Relaxed crystal structures

BaNi2O4 (P6322), relaxed in r2SCAN+U:
{"group": "P6_322", "cell": {"a": 5.273, "c": 9.028}, "sites": [["Ba", "2b", 0, 0, 0.25], ["Ni", "4f", "1/3", "2/3", 0.0491], ["O", "2c", "1/3", "2/3", 0.25], ["O", "6g", 0.3291, 0, 0]]}

Ba2Ni2O5 (P3m1), relaxed in r2SCAN+U:
{"group": "P3m1", "cell": {"a": 5.689, "c": 9.792}, "sites": [["Ba", "1c", "2/3", "1/3", 0], ["Ba", "1a", 0, 0, 0.2978], ["Ba", "1b", "1/3", "2/3", 0.4835], ["Ba", "1a", 0, 0, 0.7031], ["Ni", "1b", "1/3", "2/3", 0.1632], ["Ni", "1b", "1/3", "2/3", 0.7968], ["Ni", "1c", "2/3", "1/3", 0.3545], ["Ni", "1c", "2/3", "1/3", 0.6212], ["O", "1b", "1/3", "2/3", -0.0207], ["O", "3d", 0.5048, 0.4952, 0.2307], ["O", "3d", 0.8168, 0.1832, 0.5045], ["O", "3d", 0.5116, 0.4884, 0.7451]]}
